Relaxed structures: C2/m MgV2O6(10-1) on Fm-3m CaF2(110)

2 cells of MgV2O6(10-1) on 3 of CaF2(110), with [010] along [1-1-2]; the film is strained by +4.9% and −4.2% in the plane and +0.6% along its normal. The learned potential PET-MAD placed the film on the substrate, for up to three pairs of terminations. DFT then relaxed up to 6 Å on each side of the interface, with the rest of the substrate held and the rest of the film rigid, and the same atoms of each slab alone.

The interface (30 Ca, 60 F, 12 Mg, 72 O and 24 V atoms), relaxed in r2SCAN+rVV10:
198
Lattice="3.8374 5.4269 0 -7.6747 5.4269 0 0 0 51.2" pbc="T T F"
F 0.003 1.426 6.867
F -3.834 4 6.875
F 0.003 4 6.875
F -3.835 6.853 6.867
F 0.003 6.853 6.867
F -3.834 9.427 6.875
Ca -1.916 2.713 7.055
Ca -5.753 8.14 7.055
Ca -1.916 8.14 7.055
Ca -7.673 5.427 8.726
Ca -3.836 5.427 8.726
Ca 0.001 5.427 8.726
F -5.754 4.078 8.831
F -1.916 4.078 8.831
F 1.921 4.078 8.831
F -5.754 6.775 8.829
F -1.917 6.775 8.829
F 1.921 6.775 8.829
F 0.001 1.355 10.713
Ca -1.918 2.713 10.748
Ca 1.919 2.713 10.748
F -3.836 4.071 10.714
F 0.001 4.071 10.714
F -3.836 6.782 10.713
F 0.001 6.782 10.713
Ca -1.918 8.14 10.748
F -3.836 9.498 10.714
Ca 0 0 12.643
F -1.919 1.357 12.643
F -5.756 4.07 12.643
F -1.919 4.07 12.643
F 1.919 4.07 12.643
Ca -3.837 5.427 12.643
Ca 0 5.427 12.643
F -5.756 6.784 12.643
F -1.919 6.784 12.643
F 0 1.357 14.561
Ca -1.919 2.713 14.561
Ca 1.919 2.713 14.561
F -3.837 4.07 14.561
F 0 4.07 14.561
F -3.837 6.784 14.561
F 0 6.784 14.561
Ca -1.919 8.14 14.561
F -3.837 9.497 14.561
Ca 0 0 16.48
F -1.919 1.357 16.48
F -5.756 4.07 16.48
F -1.919 4.07 16.48
F 1.919 4.07 16.48
Ca -3.837 5.427 16.48
Ca 0 5.427 16.48
F -5.756 6.784 16.48
F -1.919 6.784 16.48
F 0 1.357 18.399
Ca -1.919 2.713 18.399
Ca 1.919 2.713 18.399
F -3.837 4.07 18.399
F 0 4.07 18.399
F -3.837 6.784 18.399
F 0 6.784 18.399
Ca -1.919 8.14 18.399
F -3.837 9.497 18.399
F -1.864 1.351 20.31
F -5.756 4.077 20.302
F -1.914 4.075 20.295
F 1.927 4.082 20.286
Ca -7.659 5.416 20.31
Ca -3.855 5.422 20.349
Ca 0.002 5.434 20.293
F -5.782 6.801 20.318
F -1.955 6.788 20.374
F 0.032 4.05 22.133
Ca -1.883 2.695 22.225
Ca 1.901 2.757 22.222
F -3.802 4.008 22.176
F 0.113 6.758 22.214
F -3.866 9.46 22.179
Ca -1.915 8.155 22.279
F 0.043 1.321 22.387
F -4.06 6.702 22.388
F -1.849 4.032 23.946
F -1.937 6.7 23.936
F -5.741 4.246 23.956
Ca -0.073 5.406 24.034
F 1.929 3.999 24.127
Ca -3.703 5.249 24.169
Ca -3.881 10.744 24.151
F 1.883 6.662 24.525
F -6.126 6.54 25.18
O -3.917 2.796 26.136
O -2.26 5.364 26.183
O -1.052 2.811 26.345
O 0.521 5.423 26.31
V 1.853 6.71 26.717
O 3.181 5.612 26.79
O -2.288 9.585 26.946
O -4.136 6.989 27.036
Mg -6.188 6.397 27.094
V -0.023 3.966 27.158
V -0.937 8.685 27.441
Mg -4.291 9.037 27.372
O 1.395 3.085 27.458
V -2.86 5.993 27.542
O -1.554 7.119 28.1
O -3.624 4.453 28.18
O 1.459 6.985 28.282
O -0.73 4.43 28.573
O -6.074 6.163 29.159
O -3.993 8.878 29.304
O -3.121 6.172 29.696
O -1.266 8.897 29.697
O -0.319 2.148 30.288
V -3.82 4.594 30.304
O 1.631 4.856 30.265
V -1.88 7.33 30.318
Mg 1.507 6.963 30.442
Mg -0.435 4.27 30.53
V -6.658 6.631 30.628
O -2.507 3.636 30.689
O -0.526 6.415 30.694
V -4.729 9.349 30.701
O -5.401 7.768 31.272
O -3.474 10.509 31.306
O -4.502 5.081 31.73
O -2.584 7.795 31.73
O -0.118 4.093 32.492
O 1.801 6.807 32.492
O 0.735 1.418 32.86
O 2.653 4.131 32.86
O -2.199 5.458 33.431
O -0.281 8.172 33.431
V -5.712 8.007 33.487
V -3.793 10.721 33.487
Mg -4.245 4.94 33.688
Mg -2.326 7.653 33.688
V -0.858 4.583 33.888
O -4.372 7.129 33.943
V 1.06 7.297 33.888
O -2.453 9.842 33.943
O -1.544 3.031 34.515
O 0.374 5.745 34.515
O 1.223 3.068 34.884
O 3.142 5.781 34.884
O -3.986 4.793 35.647
O -2.067 7.506 35.647
O -1.214 4.831 36.015
O 0.704 7.545 36.015
V -1.905 3.28 36.641
V 0.014 5.994 36.641
O -6.067 6.158 36.585
O -4.148 8.872 36.585
Mg 1.481 2.926 36.843
Mg 3.4 5.64 36.843
V -4.726 5.283 37.043
V -2.807 7.997 37.043
O -0.565 2.402 37.098
O 1.354 5.115 37.098
O -3.493 6.445 37.67
O -1.575 9.158 37.67
O -2.644 3.767 38.039
O -0.726 6.481 38.039
O 1.74 2.779 38.801
O 3.659 5.493 38.801
O -5.082 5.531 39.169
O -3.163 8.244 39.169
V -3.808 6.664 39.797
V -1.89 9.377 39.797
O -0.294 4.189 39.858
O 1.625 6.902 39.858
Mg -2.34 3.593 40.042
Mg -0.421 6.307 40.042
V 1.048 3.251 40.229
O -2.492 5.73 40.206
V 2.966 5.964 40.229
O -0.573 8.444 40.206
O 0.398 1.676 40.829
O 2.317 4.39 40.829
O -4.477 7.147 41.227
O -2.559 9.86 41.227
O -2.245 3.535 42.076
O -0.326 6.248 42.076
O 0.78 3.441 42.387
O 2.698 6.154 42.387
V 0.062 1.911 43.067
V 1.981 4.624 43.067
Mg -4.282 7.015 43.199
Mg -2.364 9.729 43.199
O -4.148 4.883 43.4
O -2.23 7.597 43.4
V -2.754 3.897 43.586
O -6.277 6.392 43.59
V -0.836 6.61 43.586
O -4.358 9.105 43.59
O -0.743 2.478 44.331
O -1.627 5.136 44.269
O 1.176 5.191 44.331
O 0.292 7.849 44.269

The strained slab of C2/m MgV2O6(10-1) alone (12 Mg, 72 O and 24 V atoms), relaxed in r2SCAN+rVV10:
108
Lattice="3.8374 5.4269 0 -7.6747 5.4269 0 0 0 32" pbc="T T F"
O -2.044 5.402 6.922
O -0.123 8.113 6.925
O -1.174 2.756 6.991
O 0.744 5.469 6.991
V -0.044 3.991 7.673
V 1.874 6.705 7.673
O -4.184 6.915 7.659
O -2.264 9.628 7.659
O 1.352 3.004 7.86
O 3.271 5.718 7.857
Mg -6.191 6.301 8.03
Mg -4.272 9.015 8.03
V -2.849 5.97 8.188
V -0.929 8.682 8.19
O -3.561 4.439 8.871
O -1.643 7.151 8.871
O -0.556 4.356 9.182
O 1.363 7.068 9.183
O -5.975 6.155 9.995
O -4.056 8.87 9.995
O -3.157 6.186 10.425
O -1.237 8.898 10.424
O -0.293 2.146 11.027
V -3.811 4.614 11.033
O 1.626 4.859 11.027
V -1.892 7.327 11.033
Mg -0.426 4.27 11.224
Mg 1.492 6.983 11.224
O -2.471 3.676 11.409
O -0.553 6.389 11.409
V -6.647 6.637 11.424
V -4.728 9.35 11.424
O -5.39 7.782 12.043
O -3.471 10.496 12.044
O -4.495 5.081 12.464
O -2.576 7.795 12.464
O -0.11 4.093 13.226
O 1.808 6.807 13.226
O 0.742 1.418 13.594
O 2.661 4.131 13.594
O -2.191 5.458 14.165
V -5.704 8.007 14.221
O -0.273 8.172 14.165
V -3.785 10.721 14.221
Mg -4.237 4.94 14.422
Mg -2.318 7.653 14.422
V -0.851 4.583 14.622
V 1.068 7.297 14.622
O -4.364 7.129 14.677
O -2.446 9.842 14.677
O -1.536 3.031 15.249
O 0.382 5.745 15.249
O 1.231 3.068 15.618
O 3.15 5.781 15.618
O -3.978 4.793 16.381
O -2.059 7.506 16.381
O -1.206 4.831 16.749
O 0.712 7.545 16.749
O -6.059 6.158 17.319
O -4.141 8.872 17.319
V -1.897 3.28 17.375
V 0.022 5.994 17.375
Mg 1.489 2.926 17.577
Mg 3.407 5.639 17.577
O -0.557 2.402 17.832
O 1.361 5.115 17.832
V -4.718 5.283 17.777
V -2.8 7.997 17.777
O -3.485 6.445 18.404
O -1.567 9.158 18.404
O -2.637 3.767 18.773
O -0.718 6.481 18.773
O 1.748 2.779 19.535
O 3.666 5.493 19.535
O -5.074 5.531 19.903
O -3.156 8.244 19.903
V -3.801 6.664 20.53
V -1.882 9.377 20.53
O -0.286 4.189 20.592
O 1.632 6.902 20.592
Mg -2.332 3.593 20.776
Mg -0.413 6.307 20.776
O -2.484 5.73 20.94
O -0.566 8.444 20.94
V 1.056 3.251 20.963
V 2.974 5.964 20.963
O 0.406 1.676 21.563
O 2.325 4.39 21.563
O -4.47 7.147 21.96
O -2.551 9.86 21.96
O -2.237 3.535 22.81
O -0.318 6.248 22.81
O 0.787 3.441 23.12
O 2.706 6.154 23.12
V 0.07 1.911 23.801
V 1.989 4.624 23.801
Mg -4.275 7.015 23.933
Mg -2.356 9.729 23.933
O -4.141 4.883 24.134
O -2.222 7.596 24.134
V -2.747 3.897 24.32
O -6.269 6.392 24.324
V -0.828 6.61 24.32
O -4.35 9.105 24.324
O -1.619 5.136 25.003
O 0.3 7.849 25.003
O -0.735 2.478 25.064
O 1.183 5.191 25.064
